Relaxed structures: C2/c SrGeO3(10-1) on P-3m1 CaMg2As2(0001)

1 cell of SrGeO3(10-1) on 6 of CaMg2As2(0001), with [010] along [1-100]; the film is strained by +3.9% and −3.4% in the plane and −0.1% along its normal. The learned potential PET-MAD placed the film on the substrate, for up to three pairs of terminations. DFT then relaxed up to 6 Å on each side of the interface, with the rest of the substrate held and the rest of the film rigid, and the same atoms of each slab alone.

The interface (36 As, 18 Ca, 24 Ge, 36 Mg, 72 O and 24 Sr atoms), relaxed in r2SCAN+rVV10:
210
Lattice="0 7.5092 0 -13.0063 0 0 0 0 53.76" pbc="T T F"
Mg -10.841 1.256 6.592
Mg -6.506 1.256 6.592
Mg -2.171 1.256 6.592
Mg -8.674 5.011 6.592
Mg -4.338 5.011 6.592
Mg -0.003 5.011 6.592
As -8.673 2.506 7.211
As -4.337 2.506 7.211
As -0.002 2.506 7.211
As -10.84 6.261 7.211
As -6.505 6.261 7.211
As -2.17 6.261 7.211
Ca -13.003 0.004 9.046
Ca -8.667 0.004 9.046
Ca -4.332 0.004 9.046
Ca -10.835 3.759 9.046
Ca -6.5 3.759 9.046
Ca -2.164 3.759 9.046
As -10.838 1.251 10.793
As -6.503 1.251 10.793
As -2.167 1.251 10.793
As -8.671 5.006 10.793
As -4.335 5.006 10.793
As 0 5.006 10.793
Mg -8.671 2.503 11.612
Mg -4.335 2.503 11.612
Mg 0 2.503 11.612
Mg -10.839 6.258 11.612
Mg -6.503 6.258 11.612
Mg -2.168 6.258 11.612
Mg -10.839 1.252 13.514
Mg -6.503 1.252 13.514
Mg -2.168 1.252 13.514
Mg -8.671 5.006 13.514
Mg -4.335 5.006 13.514
Mg 0 5.006 13.514
As -8.671 2.503 14.332
As -4.335 2.503 14.332
As 0 2.503 14.332
As -10.839 6.258 14.332
As -6.503 6.258 14.332
As -2.168 6.258 14.332
Ca -8.671 0 16.112
Ca -4.335 0 16.112
Ca 0 0 16.112
Ca -10.839 3.755 16.112
Ca -6.503 3.755 16.112
Ca -2.168 3.755 16.112
As -10.839 1.252 17.892
As -6.503 1.252 17.892
As -2.168 1.252 17.892
As -8.671 5.006 17.892
As -4.335 5.006 17.892
As 0 5.006 17.892
Mg -8.671 2.503 18.711
Mg -4.335 2.503 18.711
Mg 0 2.503 18.711
Mg -10.839 6.258 18.711
Mg -6.503 6.258 18.711
Mg -2.168 6.258 18.711
Mg -10.839 1.252 20.613
Mg -6.503 1.252 20.613
Mg -2.168 1.252 20.613
Mg -8.671 5.006 20.613
Mg -4.335 5.006 20.613
Mg 0 5.006 20.613
As -12.995 2.506 21.427
As -4.343 2.518 21.419
As -2.166 6.254 21.409
As -8.669 2.528 21.485
As -10.813 6.252 21.465
As -6.523 6.262 21.456
Ca -4.37 0.008 23.176
Ca -2.163 3.791 23.177
Ca -12.967 7.47 23.179
Ca -8.644 0.072 23.268
Ca -10.905 3.747 23.261
Ca -6.407 3.825 23.283
As -2.186 1.206 24.702
As -6.446 1.439 25.027
As -10.838 1.272 25.052
As -12.988 4.995 25.085
As -4.325 5.095 25.098
As -8.556 5.061 25.5
Mg -0.127 2.352 25.657
Mg -4.133 2.519 25.724
Mg -2.14 6.335 25.673
Mg -8.683 2.394 25.829
Mg -10.886 6.338 25.979
Mg -6.324 6.575 25.962
O -0.574 2.336 27.548
O -3.761 2.756 27.662
O -10.469 5.907 27.905
Ge -8.61 6.063 27.897
O -6.758 6.321 27.853
Ge -2.194 2.206 28.136
Sr -5.916 3.969 28.054
Sr -12.324 4.338 28.205
O -8.906 0.322 28.402
O -2.544 0.501 28.561
O -0.217 6.303 29.009
O -6.597 2.009 29.188
O -8.422 5.042 29.476
Sr -4.907 0.149 29.614
Sr -11.235 0.33 29.556
Ge -7.97 1.118 29.674
O -1.944 3.1 29.697
Ge -1.534 7.097 29.723
O -12.103 3.013 30.331
O -5.595 5.148 30.298
O -9.246 1.739 30.666
Ge -7.227 5.571 30.721
O -2.761 6.394 30.697
O -0.672 0.767 30.792
O -7.222 7.37 30.771
Ge -0.678 2.559 30.862
Sr -9.993 3.953 31.286
Sr -3.553 4.173 31.299
O -4.376 1.507 31.7
O -10.879 6.604 31.683
O -7.949 5.14 32.233
O -1.432 2.939 32.358
Sr -2.303 0.251 32.87
Sr -8.781 0.375 32.864
Ge -5.232 1.881 33.143
Ge -11.738 6.283 33.14
O -5.141 3.676 33.295
O -11.649 4.487 33.312
O -9.584 2.651 33.478
O -3.062 5.447 33.461
O -6.825 1.55 33.653
O -0.302 6.698 33.657
O -10.756 7.048 34.445
O -4.273 1.101 34.458
Ge -10.767 3.402 34.456
Sr -7.516 4.072 34.452
Sr -1.014 4.074 34.453
Ge -4.264 4.748 34.45
O -1.722 1.454 35.247
O -8.203 6.598 35.248
O -11.968 2.7 35.445
O -5.447 5.497 35.43
O -3.385 3.659 35.592
O -9.888 4.474 35.61
Ge -3.292 1.864 35.765
Ge -9.796 6.269 35.76
Sr -6.25 0.264 36.039
Sr -12.729 0.384 36.03
O -7.104 2.831 36.551
O -0.595 5.254 36.574
O -4.146 1.564 37.221
O -10.653 6.656 37.194
Sr -11.53 4.006 37.737
Sr -5.001 4.129 37.731
Ge -7.958 2.529 38.006
Ge -1.453 5.636 38.01
O -7.869 0.733 38.179
O -1.362 7.431 38.162
O -12.289 1.692 38.328
O -5.804 6.405 38.345
O -9.528 2.944 38.524
O -3.046 5.304 38.52
Sr -10.24 0.319 39.319
Sr -3.737 0.317 39.318
Ge -0.485 0.994 39.317
O -6.977 3.293 39.311
O -0.493 4.855 39.324
Ge -6.987 7.157 39.322
O -4.423 2.844 40.114
O -10.948 5.208 40.114
O -1.667 1.742 40.296
O -8.188 6.455 40.311
O -6.109 0.719 40.476
O -12.612 7.414 40.459
Ge -6.016 2.515 40.626
Ge -12.519 5.619 40.632
Sr -2.471 4.018 40.905
Sr -8.949 4.139 40.897
O -9.848 1.523 41.4
O -3.341 6.639 41.408
O -6.874 2.846 42.069
O -0.373 5.317 42.08
Sr -7.681 0.2 42.627
Sr -1.176 0.448 42.624
Ge -10.601 1.884 42.893
Ge -4.098 6.28 42.899
O -10.503 3.67 43.022
O -4.003 4.493 43.026
O -1.916 2.706 43.235
O -8.412 5.451 43.24
O -12.168 1.541 43.526
O -5.664 6.623 43.532
O -9.527 1.122 44.099
Sr -6.385 3.963 44.115
Sr -12.886 4.192 44.116
O -3.024 7.04 44.103
Ge -3.103 3.46 44.219
Ge -9.605 4.699 44.218
O -4.397 2.692 45.011
O -10.899 5.466 45.009
O -7.091 1.454 45.227
O -0.587 6.705 45.224
O -8.633 3.65 45.273
O -2.13 4.507 45.273
Sr -11.46 0.143 45.628
Sr -4.955 0.507 45.636
Ge -8.719 1.869 45.587
Ge -2.214 6.288 45.587
O -9.774 1.387 46.81
O -3.264 6.774 46.813

The strained slab of C2/c SrGeO3(10-1) alone (24 Ge, 72 O and 24 Sr atoms), relaxed in r2SCAN+rVV10:
120
Lattice="0 7.5092 0 -13.0063 0 0 0 0 33.6" pbc="T T F"
O -1.384 3.174 6.869
O -7.881 5.283 6.868
Sr -6.153 4.055 8.035
Sr -12.658 4.392 8.04
Ge -2.411 2.679 8.11
Ge -8.914 5.77 8.107
O -8.975 0.042 8.422
O -2.468 0.897 8.418
O -4.038 3.08 8.497
O -10.541 5.364 8.489
O -6.728 1.879 8.696
O -0.224 6.569 8.7
Ge -8.018 1.097 9.483
Ge -1.516 7.351 9.483
Sr -11.242 0.347 9.565
Sr -4.737 0.597 9.563
O -1.59 3.425 9.589
O -8.097 5.019 9.586
O -11.957 3.003 10.159
O -5.455 5.44 10.151
O -9.214 1.835 10.472
O -2.718 6.615 10.467
O -7.115 0.057 10.669
O -0.618 0.88 10.672
Ge -0.519 2.666 10.797
Ge -7.022 5.778 10.79
Sr -9.948 4.103 11.066
Sr -3.443 4.346 11.061
O -4.246 1.706 11.616
O -10.748 6.739 11.607
O -1.28 3.03 12.288
O -7.786 5.419 12.281
Sr -2.182 0.407 12.785
Sr -8.659 0.531 12.779
Ge -5.111 2.037 13.058
Ge -11.617 6.439 13.054
O -5.02 3.832 13.21
O -11.528 4.644 13.227
O -9.463 2.807 13.393
O -2.941 5.603 13.376
O -6.704 1.706 13.568
O -0.18 6.854 13.572
O -4.152 1.257 14.372
Ge -10.646 3.558 14.37
Sr -7.395 4.228 14.366
Sr -0.892 4.23 14.367
Ge -4.143 4.904 14.365
O -10.635 7.204 14.359
O -1.6 1.61 15.162
O -8.082 6.754 15.162
O -5.325 5.653 15.344
O -11.847 2.856 15.36
O -3.264 3.815 15.507
O -9.767 4.63 15.524
Ge -3.171 2.02 15.68
Ge -9.674 6.425 15.674
Sr -12.607 0.54 15.945
Sr -6.129 0.42 15.954
O -6.983 2.987 16.465
O -0.473 5.41 16.488
O -4.025 1.72 17.136
O -10.532 6.812 17.109
Sr -4.88 4.285 17.646
Sr -11.409 4.162 17.651
Ge -7.837 2.684 17.921
Ge -1.331 5.792 17.924
O -1.24 0.077 18.076
O -7.748 0.889 18.094
O -12.167 1.848 18.242
O -5.683 6.561 18.259
O -9.407 3.1 18.439
O -2.924 5.46 18.434
Sr -10.119 0.475 19.234
Sr -3.615 0.473 19.233
Ge -0.363 1.15 19.231
O -6.855 3.449 19.226
O -0.372 5.011 19.239
Ge -6.866 7.313 19.237
O -4.302 3 20.029
O -10.827 5.364 20.028
O -1.546 1.898 20.211
O -8.067 6.611 20.226
O -12.49 0.061 20.373
O -5.987 0.875 20.391
Ge -5.895 2.671 20.541
Ge -12.398 5.775 20.547
Sr -2.349 4.174 20.82
Sr -8.828 4.295 20.811
O -9.726 1.679 21.315
O -3.22 6.795 21.323
O -6.752 3.002 21.983
O -0.252 5.473 21.995
Sr -7.56 0.356 22.542
Sr -1.055 0.604 22.539
Ge -10.479 2.04 22.808
Ge -3.976 6.436 22.814
O -10.382 3.825 22.936
O -3.882 4.649 22.94
O -1.795 2.862 23.15
O -8.29 5.607 23.155
O -12.046 1.697 23.441
O -5.542 6.779 23.447
O -9.406 1.278 24.014
Sr -6.263 4.119 24.03
Sr -12.764 4.348 24.03
O -2.902 7.197 24.018
Ge -2.982 3.616 24.134
Ge -9.483 4.855 24.132
O -4.276 2.849 24.926
O -10.777 5.622 24.924
O -6.97 1.61 25.142
O -0.466 6.861 25.139
O -8.512 3.806 25.187
O -2.009 4.663 25.188
Sr -11.338 0.299 25.542
Ge -8.598 2.025 25.502
Ge -2.093 6.444 25.502
Sr -4.834 0.663 25.55
O -9.653 1.543 26.724
O -3.142 6.93 26.728
